Relaxed structures from a DFT study of a Ga dangling bond (backed by two As and one O) near the interface of Al2O3 on cation-terminated In0.5Ga0.5As(001)

They can include metastable forms and reference structures, such as a clean host or a free molecule. Learned potentials proposed many of the starting structures, and made any amorphous part.

A reaction's end (Al58As48Ga28H3In28O98, charge +1), relaxed in r2SCAN:
263
Lattice="11.849 0 0 0 11.7451 0 0.4268 0.5867 31.418" pbc="T T T"
In 0.451 0.115 0.029
Ga 9.132 3.131 0.109
O 7.899 10.589 0.121
In 11.423 6.615 0.268
In 6.164 0.044 0.47
Ga 2.397 3.564 0.666
Ga 8.99 9.279 0.845
Ga 2.922 9.182 0.852
As 4.422 4.793 1.462
As 7.676 1.804 1.656
As 10.265 4.72 1.675
As 1.55 7.481 1.816
As 7.545 7.468 1.767
As 1.609 1.626 1.884
As 10.568 10.783 1.888
As 4.432 10.64 2.009
In 5.94 3.257 3.067
Ga 9.03 0.361 3.229
In 11.837 3.228 3.219
Ga 3.07 6.095 3.2
Ga 8.896 6.072 3.266
In 5.994 8.971 3.3
In 0.091 9.114 3.329
Ga 3.049 0.344 3.435
As 7.65 10.536 4.626
As 4.484 1.817 4.729
As 1.692 4.637 4.654
As 7.521 4.628 4.692
As 4.345 7.573 4.728
As 10.308 7.574 4.683
As 10.292 1.804 4.761
As 1.698 10.547 4.798
In 6.054 0.242 6.145
In 0.098 6.136 6.146
Ga 8.97 9.075 6.146
In 11.911 0.299 6.201
Ga 3.054 3.224 6.182
Ga 8.913 3.228 6.208
In 5.989 6.132 6.19
Ga 3.039 9.073 6.235
As 1.689 1.76 7.64
As 10.329 4.681 7.624
As 7.595 7.631 7.622
As 10.316 10.539 7.626
As 4.435 10.552 7.636
As 7.596 1.725 7.661
As 4.397 4.675 7.657
As 1.664 7.603 7.654
Ga 3.053 0.276 9.096
Ga 8.974 0.259 9.115
In 6.001 3.208 9.129
In 11.92 3.212 9.119
Ga 3.039 6.141 9.111
Ga 8.977 6.163 9.082
In 6.005 9.081 9.131
In 11.904 9.078 9.115
As 1.662 10.561 10.546
As 4.403 1.738 10.577
As 10.343 1.719 10.582
As 1.659 4.709 10.569
As 7.62 4.705 10.554
As 4.417 7.577 10.576
As 10.335 7.587 10.585
As 7.614 10.542 10.582
In 6.051 0.309 12.044
Ga 3.028 3.235 12.001
Ga 8.99 3.238 12.014
Ga 3.005 9.05 11.972
Ga 8.961 9.046 12.038
In 11.939 0.259 12.084
In 6.047 6.15 12.084
In 11.937 6.15 12.103
As 4.395 10.51 13.359
As 1.656 1.829 13.485
As 7.633 1.825 13.493
As 4.413 4.659 13.486
As 10.316 10.489 13.5
As 10.359 4.644 13.553
As 7.653 7.596 13.581
As 1.669 7.659 13.552
Ga 3.077 0.283 14.744
Ga 8.997 0.304 14.889
Ga 3.059 6.133 14.931
In 5.989 9.149 14.902
In 5.971 3.204 15.014
In 11.935 3.225 15.115
Ga 9.02 6.074 15.068
In 11.81 9.003 15.074
As 1.617 10.714 16.202
As 4.505 1.474 16.328
As 7.468 10.778 16.302
As 4.504 7.57 16.379
As 10.377 1.585 16.497
As 7.65 4.551 16.526
As 1.779 4.722 16.484
As 10.384 7.444 16.682
Ga 2.911 9.068 17.402
Ga 8.769 9.127 17.492
Ga 3.085 2.921 17.619
In 6.43 6.458 17.789
In 0.443 0.493 18.016
Ga 8.89 2.831 17.999
O 1.538 8.018 18.144
In 6.1 0.406 18.278
In 0.508 6.203 18.3
O 7.389 8.18 18.383
O 1.637 2.136 18.575
O 7.869 1.507 18.921
O 4.357 3.345 18.932
H 9.662 3.721 19.009
O 2.831 10.039 19.08
O 8.767 10.18 19.116
O 3.398 6.04 19.501
O 4.354 0.717 19.592
Al 1.375 9 19.581
O 5.748 10.267 19.666
O 0.762 4.64 19.756
Al 4.606 4.854 19.773
O 6.098 5.845 19.785
Al 7.242 9.314 19.752
O 11.522 9.349 19.824
O 11.689 11.774 19.949
Al 1.183 2.97 20.06
Al 10.217 10.656 20.117
Al 4.063 10.802 20.135
O 11.827 6.976 20.466
Al 4.405 2.262 20.564
Al 8.048 1.489 20.741
O 11.499 2.515 20.809
O 6.308 2.217 20.894
O 2.299 8.336 20.941
Al 3.138 6.832 20.985
O 9.61 0.507 21.11
O 2.632 2.945 21.079
Al 0.506 5.53 21.24
O 7.232 8.228 21.19
Al 11.04 8.357 21.328
O 4.789 4.042 21.363
Al 6.238 6.73 21.35
O 9.627 9.562 21.411
O 8.602 3.113 21.493
Al 11.46 0.857 21.618
O 3.228 10.633 21.793
Al 10.332 3.301 21.927
Al 6.746 3.706 21.896
O 7.381 11.942 21.919
O 2.169 5.679 21.989
O 4.591 6.947 21.981
O 4.339 1.219 22.165
O 11.005 4.922 22.22
O 6.971 5.454 22.349
O 1.284 0.936 22.377
Al 3.114 4.092 22.423
O 9.932 7.406 22.466
Al 8.531 8.57 22.488
O 0.373 9.067 22.513
Al 2.192 9.262 22.461
Al 6.021 1.11 22.598
Al 9.014 11.507 22.8
Al 2.91 12.122 22.804
O 10.897 11.463 23.033
O 11.047 2.339 23.242
O 6.557 2.719 23.354
Al 10.329 6.038 23.472
O 1.648 3.76 23.601
O 2.916 8.11 23.63
O 4.198 4.761 23.69
O 8.583 9.979 23.666
Al 1.076 2.076 23.774
Al 3.845 6.571 23.784
O 7.636 7.698 23.828
Al 11.841 10.237 23.807
O 8.867 1.182 23.952
Al 7.33 5.993 24.029
O 1.824 10.343 24.065
O 9.001 5.183 24.23
O 2.836 1.297 24.348
O 6.196 0.484 24.376
O 11.797 6.367 24.434
Al 7.362 1.798 24.598
Al 1.232 5.117 24.723
O 5.306 6.809 24.739
Al 10.354 1.686 24.88
Al 8.205 8.949 25.087
Al 2.433 8.991 25.09
O 12.131 1.466 25.222
Al 5.08 4.68 25.233
O 6.845 4.8 25.245
O 11.055 9.559 25.227
O 2.677 5.948 25.258
O 6.382 9.557 25.387
O 9.504 7.573 25.551
Al 8.581 4.147 25.699
Al 11.438 7.773 25.691
O 10.277 3.361 25.782
Al 6.108 11.239 25.844
Al 3.732 1.475 25.861
Al 5.424 8.169 25.881
O 4.667 3.04 25.971
O 7.862 2.53 26.077
O 1.278 8.318 26.212
O 3.759 8.772 26.215
O 9.793 0.505 26.268
O 1.085 4.31 26.31
O 4.609 11.827 26.547
O 8.62 9.709 26.687
Al 10.319 10.508 26.68
Al 0.775 1.054 26.823
O 4.577 5.364 26.914
Al 2.662 5.117 27.021
O 11.173 6.568 27.044
Al 9.409 6.656 27.047
O 12.137 11.178 27.042
O 2.43 1.507 27.11
Al 11.465 3.677 27.079
O 6.598 7.488 27.078
O 8.768 5.04 27.25
O 6.979 12.057 27.205
Al 8.498 1.268 27.349
Al 2.631 8.104 27.589
Al 4.904 3.669 27.727
O 11.614 2.087 27.875
O 1.955 6.46 27.989
Al 7.65 8.846 28.018
Al 5.635 6.34 28.119
O 3.155 3.823 28.235
O 10.845 9.465 28.206
Al 5.446 12.099 28.35
Al 12.141 6.221 28.44
O 4.195 7.568 28.407
O 6.075 9.733 28.438
O 4.952 2.107 28.505
O 8.894 2.659 28.539
O 6.32 4.611 28.48
O 8.886 7.462 28.461
Al 0.389 10.428 28.601
Al 3.108 1.953 28.732
Al 8.071 4.211 28.705
O 11.798 4.505 28.686
O 1.982 9.533 28.687
O 9.257 12.044 28.811
O 3.731 11.911 29.136
Al 10.549 1.456 29.195
Al 10.011 8.482 29.445
Al 5.213 8.581 29.423
O 8.45 9.498 29.513
O 6.215 7.13 29.733
O 11.452 7.191 29.673
O 11.78 11.806 29.685
Al 3.042 10.483 29.757
Al 8.092 11.157 29.775
O 6.54 12.034 29.837
O 1.831 2.192 29.981
Al 0.677 3.547 30.011
O 8.382 4.746 30.421
H 5.217 2.616 30.58
O 10.941 2.683 30.572
O 4.197 9.393 30.584
O 1.432 4.736 31.089
O 10.461 8.81 31.175
O 2.154 10.799 31.245
H 5.191 2.85 31.298
In 7.079 6.266 31.37

A reaction's end (Al58As48Ga28H3In28O98, charge +1), relaxed in HSE06:
263
Lattice="11.849 0 0 0 11.7451 0 0.4268 0.5867 31.418" pbc="T T T"
In 6.517 5.65 0.032
In 0.466 0.031 0.146
Ga 9.094 3.136 0.069
O 7.884 10.599 0.136
Ga 2.77 3.216 0.309
In 11.389 6.685 0.283
In 6.153 0.068 0.473
Ga 2.951 9.144 0.906
Ga 8.956 9.272 0.862
As 4.422 4.721 1.534
As 10.298 4.705 1.625
As 7.676 1.813 1.658
As 1.672 1.649 1.849
As 1.548 7.455 1.843
As 7.541 7.454 1.766
As 10.553 10.736 1.925
As 4.463 10.625 2.027
In 0.059 3.226 3.149
In 5.967 3.262 3.102
Ga 9.038 0.37 3.241
Ga 3.114 6.06 3.2
Ga 8.923 6.062 3.245
In 6.027 8.958 3.319
Ga 3.037 0.34 3.416
In 0.112 9.094 3.363
As 7.662 10.538 4.64
As 4.496 1.795 4.726
As 10.338 1.832 4.726
As 1.707 4.625 4.65
As 7.557 4.627 4.7
As 4.356 7.574 4.732
As 10.323 7.554 4.693
As 1.711 10.545 4.809
In 0.12 6.116 6.142
Ga 8.984 9.067 6.15
In 6.061 0.239 6.151
In 11.916 0.307 6.183
Ga 3.068 3.208 6.176
Ga 8.949 3.222 6.203
In 6.005 6.13 6.179
Ga 3.056 9.068 6.242
As 1.693 1.75 7.64
As 4.417 4.668 7.648
As 10.354 4.675 7.632
As 7.602 7.622 7.625
As 4.451 10.547 7.645
As 10.338 10.539 7.621
As 7.613 1.722 7.653
As 1.673 7.592 7.654
Ga 3.061 0.269 9.095
Ga 8.985 0.252 9.109
In 6.016 3.201 9.116
In 11.936 3.202 9.12
Ga 3.054 6.131 9.106
Ga 8.989 6.155 9.081
In 6.016 9.072 9.13
In 11.918 9.074 9.105
As 1.667 10.553 10.548
As 4.419 1.735 10.571
As 10.356 1.712 10.582
As 1.668 4.7 10.57
As 7.624 4.696 10.554
As 4.431 7.57 10.578
As 10.349 7.587 10.58
As 7.62 10.535 10.58
In 6.055 0.301 12.034
Ga 3.038 3.224 11.999
Ga 8.996 3.227 12.01
Ga 3.012 9.041 11.972
Ga 8.967 9.039 12.034
In 11.946 0.251 12.078
In 6.054 6.141 12.079
In 11.946 6.146 12.089
As 4.405 10.506 13.359
As 1.661 1.817 13.487
As 7.631 1.812 13.491
As 10.367 4.643 13.542
As 4.423 4.652 13.486
As 10.323 10.486 13.498
As 1.67 7.649 13.552
As 7.654 7.588 13.579
Ga 3.082 12.016 14.753
Ga 8.996 0.291 14.888
Ga 3.062 6.122 14.929
In 5.992 9.14 14.894
In 5.975 3.195 15.005
In 11.937 3.223 15.095
Ga 9.025 6.065 15.06
In 11.815 9 15.061
As 1.611 10.703 16.212
As 4.512 1.476 16.335
As 7.466 10.76 16.307
As 4.507 7.564 16.375
As 10.372 1.597 16.484
As 7.646 4.546 16.521
As 1.773 4.708 16.482
As 10.395 7.438 16.67
Ga 2.906 9.052 17.408
Ga 8.765 9.102 17.492
Ga 3.079 2.914 17.629
In 6.422 6.444 17.786
In 0.426 0.507 17.991
Ga 8.874 2.825 17.998
O 1.537 8.001 18.158
In 6.099 0.394 18.267
In 0.499 6.193 18.283
O 7.385 8.157 18.385
O 1.628 2.13 18.583
O 7.851 1.499 18.926
O 4.347 3.336 18.948
H 9.641 3.708 19.025
O 2.839 10.019 19.087
O 8.769 10.149 19.117
O 3.39 6.022 19.513
O 4.37 0.706 19.603
Al 1.377 8.988 19.586
Al 7.236 9.295 19.745
O 5.75 10.256 19.67
O 0.738 4.631 19.755
Al 4.597 4.841 19.787
O 6.086 5.832 19.782
O 11.534 9.346 19.848
O 11.671 11.768 19.916
Al 1.177 2.967 20.065
Al 10.214 10.635 20.112
Al 4.066 10.793 20.136
O 11.819 6.969 20.467
Al 4.402 2.255 20.568
Al 8.047 1.482 20.741
O 11.506 2.499 20.837
O 6.306 2.216 20.904
O 2.3 8.331 20.947
Al 3.123 6.821 20.986
O 9.609 0.491 21.101
O 2.627 2.942 21.082
Al 0.489 5.523 21.234
O 7.223 8.212 21.188
Al 6.232 6.713 21.343
Al 11.04 8.346 21.334
O 4.782 4.034 21.377
O 9.624 9.546 21.41
O 8.607 3.099 21.5
Al 11.469 0.823 21.585
O 3.22 10.64 21.794
Al 10.334 3.282 21.947
Al 6.752 3.695 21.899
O 7.387 11.951 21.928
O 2.153 5.673 21.993
O 4.584 6.931 21.976
O 4.337 1.222 22.177
O 10.996 4.913 22.227
O 6.969 5.445 22.348
O 1.278 0.935 22.385
Al 3.107 4.088 22.42
O 9.92 7.393 22.463
Al 8.523 8.556 22.481
O 0.373 9.044 22.525
Al 2.189 9.268 22.457
Al 6.021 1.115 22.593
Al 9.027 11.492 22.785
Al 2.906 12.128 22.811
O 10.912 11.447 22.999
O 11.041 2.364 23.289
O 6.568 2.713 23.354
Al 10.31 6.03 23.472
O 1.643 3.749 23.594
O 2.929 8.124 23.616
O 4.176 4.766 23.699
O 8.581 9.964 23.653
Al 1.048 2.073 23.773
Al 3.845 6.581 23.752
O 7.627 7.688 23.831
Al 11.836 10.225 23.8
O 8.901 1.148 23.953
Al 7.335 5.98 24.027
O 1.813 10.334 24.062
O 8.991 5.177 24.248
O 6.21 0.485 24.372
O 2.827 1.284 24.368
O 11.768 6.363 24.439
Al 7.397 1.777 24.565
Al 1.199 5.113 24.677
O 5.276 6.81 24.75
Al 10.345 1.706 24.919
Al 8.201 8.949 25.079
Al 2.42 8.979 25.077
O 12.129 1.486 25.248
Al 5.063 4.709 25.235
O 6.822 4.807 25.248
O 2.629 5.988 25.201
O 11.049 9.571 25.231
O 6.373 9.563 25.384
O 9.498 7.583 25.558
Al 8.565 4.155 25.73
Al 11.417 7.776 25.7
O 10.274 3.383 25.827
Al 6.122 11.25 25.838
Al 3.722 1.474 25.882
Al 5.408 8.182 25.875
O 7.873 2.526 26.029
O 4.579 3.084 26.013
O 1.264 8.323 26.205
O 3.739 8.775 26.211
O 9.794 0.525 26.302
O 1.1 4.328 26.29
O 4.622 11.834 26.542
O 8.607 9.727 26.668
Al 10.307 10.519 26.677
Al 0.774 1.056 26.837
Al 2.627 5.242 26.896
O 4.516 5.378 26.904
Al 11.486 3.676 27.093
O 11.154 6.565 27.056
Al 9.389 6.673 27.058
O 6.564 7.51 27.086
O 12.143 11.185 27.066
O 2.432 1.509 27.151
O 6.991 12.062 27.209
O 8.701 5.082 27.262
Al 8.491 1.32 27.381
Al 2.619 8.129 27.587
Al 4.881 3.661 27.743
O 11.609 2.078 27.894
O 1.933 6.484 27.969
Al 7.637 8.885 28.01
Al 5.602 6.367 28.123
O 10.832 9.466 28.187
O 3.083 3.975 28.305
Al 5.482 12.055 28.349
O 4.175 7.581 28.409
O 6.051 9.753 28.445
O 4.848 2.075 28.473
O 8.685 2.705 28.521
O 6.232 4.635 28.482
Al 12.122 6.218 28.457
O 8.862 7.502 28.453
Al 0.388 10.394 28.603
Al 7.986 4.261 28.727
O 11.819 4.492 28.686
O 1.968 9.504 28.701
Al 3.114 1.681 28.813
O 9.284 12.112 28.855
O 3.778 11.772 29.141
H 2.876 4.395 29.162
Al 10.685 1.34 29.257
Al 9.988 8.505 29.438
Al 5.219 8.574 29.43
O 8.449 9.555 29.48
O 6.196 7.12 29.744
O 11.447 7.206 29.679
O 11.815 11.719 29.744
Al 3.037 10.387 29.806
Al 8.112 11.207 29.797
O 6.551 12.066 29.838
O 1.767 2.036 29.894
Al 0.688 3.46 29.992
O 8.314 4.774 30.44
O 10.935 2.657 30.55
O 4.198 9.321 30.62
H 4.227 3.107 30.753
O 1.734 4.569 30.851
O 10.433 8.833 31.16
O 2.18 10.752 31.28

A reaction's end (Al58As48Ga28H3In28O98, charge +1), relaxed in HSE06:
263
Lattice="11.849 0 0 0 11.7451 0 0.4268 0.5867 31.418" pbc="T T T"
In 0.46 0.103 0.027
Ga 9.116 3.13 0.097
O 7.87 10.565 0.111
In 11.403 6.611 0.267
In 6.159 0.028 0.47
Ga 2.392 3.554 0.669
Ga 2.919 9.172 0.83
Ga 8.968 9.264 0.831
As 4.419 4.773 1.478
As 7.663 1.794 1.653
As 10.26 4.71 1.672
As 1.536 7.479 1.808
As 7.529 7.451 1.771
As 1.596 1.616 1.885
As 10.559 10.768 1.873
As 4.429 10.623 2.007
In 5.938 3.239 3.076
Ga 9.024 0.35 3.222
In 11.826 3.217 3.217
Ga 3.06 6.091 3.198
Ga 8.891 6.061 3.267
In 5.986 8.959 3.301
In 0.081 9.109 3.322
Ga 3.042 0.331 3.432
As 1.678 4.629 4.649
As 7.638 10.526 4.623
As 4.478 1.804 4.729
As 7.511 4.619 4.694
As 4.339 7.564 4.73
As 10.306 7.568 4.681
As 10.287 1.793 4.759
As 1.683 10.538 4.795
In 6.049 0.233 6.144
In 0.091 6.129 6.143
Ga 8.963 9.067 6.145
In 11.904 0.291 6.199
Ga 3.044 3.216 6.18
Ga 8.906 3.218 6.209
In 5.981 6.123 6.189
Ga 3.029 9.065 6.234
As 1.675 1.752 7.639
As 10.326 4.675 7.622
As 7.583 7.622 7.621
As 4.431 10.545 7.633
As 10.313 10.533 7.625
As 7.583 1.717 7.661
As 4.393 4.667 7.656
As 1.652 7.594 7.654
Ga 3.046 0.269 9.095
Ga 8.967 0.252 9.116
In 5.993 3.201 9.127
In 11.913 3.207 9.117
Ga 3.032 6.135 9.112
Ga 8.97 6.156 9.082
In 5.998 9.075 9.128
In 11.898 9.073 9.113
As 1.652 10.555 10.547
As 4.4 1.732 10.576
As 10.341 1.714 10.582
As 1.648 4.701 10.57
As 7.608 4.697 10.553
As 4.415 7.573 10.576
As 10.332 7.583 10.583
As 7.602 10.535 10.582
In 6.043 0.303 12.042
Ga 3.021 3.227 12.003
Ga 8.983 3.231 12.014
Ga 3 9.045 11.976
Ga 8.954 9.04 12.038
In 11.934 0.256 12.082
In 6.041 6.145 12.082
In 11.932 6.148 12.098
As 4.393 10.509 13.363
As 1.648 1.82 13.49
As 7.621 1.815 13.493
As 10.356 4.643 13.546
As 4.411 4.654 13.484
As 10.314 10.488 13.498
As 7.643 7.59 13.58
As 1.66 7.652 13.553
Ga 3.073 0.277 14.759
Ga 8.99 0.297 14.892
Ga 3.055 6.126 14.932
In 5.986 9.146 14.899
In 5.966 3.201 15.009
In 11.93 3.228 15.105
Ga 9.017 6.07 15.067
In 11.808 9.007 15.068
As 1.604 10.71 16.218
As 4.511 1.476 16.336
As 7.463 10.764 16.308
As 4.504 7.567 16.375
As 10.37 1.598 16.489
As 7.637 4.551 16.523
As 1.771 4.712 16.485
As 10.393 7.44 16.673
Ga 2.907 9.059 17.409
Ga 8.768 9.109 17.496
Ga 3.083 2.917 17.633
In 6.419 6.453 17.794
In 0.423 0.511 18.008
Ga 8.871 2.827 18.003
O 1.538 8.007 18.155
In 6.102 0.396 18.277
In 0.508 6.198 18.297
O 7.385 8.166 18.384
O 1.632 2.133 18.583
O 7.855 1.5 18.928
O 4.351 3.34 18.946
H 9.64 3.722 19.017
O 2.846 10.02 19.086
O 8.776 10.157 19.117
O 3.401 6.03 19.515
O 4.372 0.709 19.598
Al 1.385 8.988 19.591
O 5.76 10.263 19.669
O 0.753 4.636 19.756
Al 4.603 4.844 19.79
O 6.092 5.837 19.784
Al 7.245 9.301 19.752
O 11.542 9.351 19.845
O 11.668 11.777 19.928
Al 1.186 2.97 20.068
Al 10.22 10.642 20.121
Al 4.073 10.795 20.138
O 11.829 6.971 20.463
Al 4.411 2.256 20.573
Al 8.048 1.484 20.748
O 11.504 2.508 20.817
O 6.312 2.216 20.905
O 2.309 8.329 20.948
Al 3.138 6.821 20.996
O 9.608 0.495 21.112
O 2.635 2.942 21.087
Al 0.502 5.526 21.238
O 7.233 8.214 21.189
Al 6.238 6.717 21.349
Al 11.049 8.35 21.333
O 4.791 4.033 21.376
O 9.631 9.542 21.406
O 8.608 3.105 21.494
Al 11.46 0.846 21.608
O 3.229 10.633 21.791
Al 10.337 3.293 21.932
Al 6.753 3.697 21.904
O 7.387 11.948 21.931
O 2.163 5.671 21.991
O 4.594 6.935 21.983
O 4.347 1.211 22.17
O 11.005 4.916 22.222
O 6.977 5.446 22.347
O 1.284 0.933 22.376
Al 3.113 4.091 22.428
O 9.938 7.398 22.466
Al 8.536 8.558 22.484
O 0.382 9.054 22.519
Al 2.198 9.26 22.461
Al 6.027 1.111 22.606
Al 9.022 11.503 22.8
Al 2.911 12.122 22.802
O 10.906 11.45 23.016
O 11.047 2.339 23.25
O 6.571 2.711 23.358
Al 10.333 6.034 23.476
O 1.652 3.755 23.605
O 2.924 8.107 23.624
O 4.197 4.765 23.692
O 8.589 9.969 23.655
Al 1.071 2.074 23.769
Al 3.851 6.571 23.786
O 7.64 7.694 23.828
Al 11.847 10.23 23.8
O 8.884 1.167 23.96
Al 7.34 5.989 24.026
O 1.829 10.334 24.058
O 9.004 5.184 24.235
O 2.835 1.29 24.347
O 6.209 0.483 24.384
O 11.799 6.362 24.436
Al 7.38 1.788 24.595
Al 1.237 5.116 24.72
O 5.306 6.812 24.746
Al 10.355 1.696 24.894
Al 8.212 8.949 25.081
Al 2.436 8.983 25.08
O 12.13 1.476 25.224
Al 5.08 4.694 25.235
O 6.846 4.803 25.24
O 11.064 9.562 25.226
O 2.679 5.947 25.256
O 6.389 9.563 25.397
O 9.512 7.576 25.546
Al 8.581 4.152 25.704
Al 11.442 7.774 25.687
O 10.279 3.37 25.79
Al 3.732 1.486 25.86
Al 5.428 8.174 25.885
Al 6.117 11.246 25.856
O 4.659 3.054 25.971
O 7.875 2.531 26.066
O 1.284 8.318 26.203
O 3.761 8.78 26.204
O 9.8 0.515 26.284
O 1.083 4.323 26.309
O 4.623 11.851 26.552
O 8.632 9.712 26.676
Al 10.328 10.513 26.676
Al 0.774 1.065 26.822
O 4.574 5.373 26.913
Al 2.66 5.126 27.015
O 11.174 6.579 27.045
Al 9.412 6.665 27.043
O 12.138 11.191 27.038
O 2.429 1.511 27.106
Al 11.47 3.686 27.081
O 6.603 7.492 27.079
O 8.763 5.054 27.248
O 6.985 12.069 27.217
Al 8.504 1.285 27.357
Al 2.636 8.113 27.577
Al 4.894 3.683 27.722
O 11.619 2.098 27.878
O 1.96 6.471 27.984
Al 7.664 8.852 28.009
Al 5.636 6.347 28.114
O 3.148 3.833 28.227
O 10.857 9.477 28.203
Al 5.446 12.136 28.349
Al 12.147 6.229 28.436
O 4.201 7.58 28.389
O 6.1 9.726 28.445
O 4.943 2.131 28.513
O 8.877 2.68 28.531
O 6.312 4.621 28.471
O 8.894 7.473 28.456
Al 0.399 10.439 28.591
Al 3.103 1.966 28.724
Al 8.06 4.225 28.702
O 11.804 4.515 28.684
O 1.991 9.548 28.67
O 9.252 12.072 28.831
O 3.737 11.924 29.126
Al 10.564 1.454 29.197
Al 10.02 8.49 29.436
Al 5.22 8.581 29.411
O 8.47 9.513 29.493
O 6.197 7.119 29.741
O 11.468 7.202 29.672
Al 3.054 10.493 29.739
O 11.79 11.812 29.681
Al 8.077 11.162 29.762
O 6.531 12.047 29.84
O 1.83 2.195 29.977
Al 0.676 3.547 30.007
O 8.355 4.749 30.427
H 5.218 2.639 30.601
O 10.931 2.692 30.562
O 4.198 9.394 30.565
O 1.434 4.722 31.09
O 10.44 8.787 31.175
O 2.165 10.804 31.225
H 5.196 2.876 31.318
In 7.048 6.259 31.378
